Relaxed structures from a DFT study of a free-standing 0.74 nm thick (111) film of NiAl (Pm-3m); 9 atomic layers, both faces Al-terminated, with 7.1 N atoms/nm² adsorbed in an ordered layer on the top face

They can include metastable forms, forms that only their symmetry keeps from distorting, and reference structures, such as a clean host or a free molecule. Many lattices were held, and may come from another functional.

A film (5 Al, 1 N and 4 Ni atoms), relaxed in PBEsol:
10
Lattice="4.0469 0 0 2.0234 3.5047 0 0 0 21.6" pbc="T T F"
Al 2.162 1.248 7.619
Ni 4.19 2.419 8.431
Al 0.125 0.071 9.13
Ni 2.124 1.225 10.078
Al 4.161 2.402 10.819
Ni 0.095 0.054 11.687
Al 2.167 1.251 12.636
Ni 4.255 2.456 13.148
Al 0.045 0.025 14.205
N 3.024 1.745 14.393

A film (5 Al, 1 N and 4 Ni atoms), relaxed in PBEsol:
10
Lattice="4.0469 0 0 2.0234 3.5047 0 0 0 21.6" pbc="T T F"
Al 2.234 1.132 7.696
Ni 4.258 2.294 8.509
Al 2.234 3.486 9.21
Ni 2.234 1.181 10.156
Al 4.257 2.336 10.899
Ni 0.211 0.025 11.769
Al 2.235 1.139 12.717
Ni 4.258 2.234 13.229
Al 0.213 0.086 14.287
N 2.237 0.151 14.475

A film (5 Al, 1 N and 4 Ni atoms), relaxed in r2SCAN:
10
Lattice="4.0469 0 0 2.0235 3.5047 0 0 0 21.6" pbc="T T F"
Al 2.041 1.166 7.548
Ni 4.06 2.337 8.348
Al 2.058 3.493 9.04
Ni 2.088 1.139 9.997
Al 4.1 2.314 10.736
Ni 2.103 3.467 11.603
Al 2.052 1.16 12.566
Ni 4.015 2.363 13.061
Al 2.166 3.431 14.118
N 1.198 1.653 14.319
